Monoclinic Li5RuO4 from first principles

Li5RuO4 was modelled from Li5IrO4 (C2/m; itself a constructed crystal) by replacing Ir by Ru.

r2SCAN: meta-GGA DFT (VASP), gave the structure
HSE06: hybrid DFT (VASP), at the r2SCAN geometry
PBEsol: plane-wave DFT (VASP), relaxed for itself
PBEsol+SOC: plane-wave DFT (VASP), at the r2SCAN geometry

Computing times, on virtual CPUs of a shared Intel Xeon server
Method | k-points | One run
r2SCAN (VASP) | 8×8×7 | 3.8 min on 12 CPUs
PBEsol (VASP) | 8×8×7 | 3.1 min on 4 CPUs
PBEsol+SOC (VASP) | 8×8×7 | 5.7 min on 6 CPUs
TPSS (VASP) | 8×8×7 | 8.8 min on 2 CPUs
TM (VASP) | 8×8×7 | 47 min on 4 CPUs
HSE06 (VASP) | 4×4×4 | 21 min on 16 CPUs
HSE12s (VASP) | 4×4×4 | 20 min on 16 CPUs
One run is the wall time to compute the 10-atom cell from scratch, at fixed geometry with those k-points, plus any analysis of its bands, orbitals and charges, which differs between methods.

Bulk Li5RuO4 was computed with parallel spins. At its relaxed geometry under PBEsol, one antiparallel start ends within 15 meV per magnetic atom, so the true order is left open.

The crystal is monoclinic, C2/m (No. 12), with a = 4.689 Å, b = 9.343 Å, c = 4.696 Å, β = 104.1°. Its sites are Li 2a (0, 0, 0), 4g (0, 0.282, 0), 4h (0, 0.205, 1/2); O 8j (0.262, 0.147, 0.255); Ru 2d (0, 1/2, 1/2). Li has 4 O at 1.94 to 2.03 Å; Ru has 4 O at 1.96 Å.

Property | r2SCAN | HSE06 | PBEsol | PBEsol+SOC
Band gap (eV) | 1.25 | 2.73 | 0.27 | 0.31
Formation energy (eV/atom) | −1.866 | n/a | −1.668 | n/a
Spin moment per atom (μB) | 0.30 | 0.30 | 0.30 | 0.30
Volume per atom (Å³) | 9.98 | n/a | 9.99 | n/a
Harmonic-mean electron mass (m_e) | 1.897 | n/a | n/a | n/a
Harmonic-mean hole mass (m_e) | 2.52 | n/a | n/a | n/a

In r2SCAN the valence edge is mainly Ru d and O p; the conduction edge is mainly Ru d. PBEsol+DMFT in the program w2dynamics has no result, as its self-consistent loop didn't settle.

At 0 K, the machine-learned potential MACE-MPA-0 finds no imaginary vibration in a supercell of 80 atoms.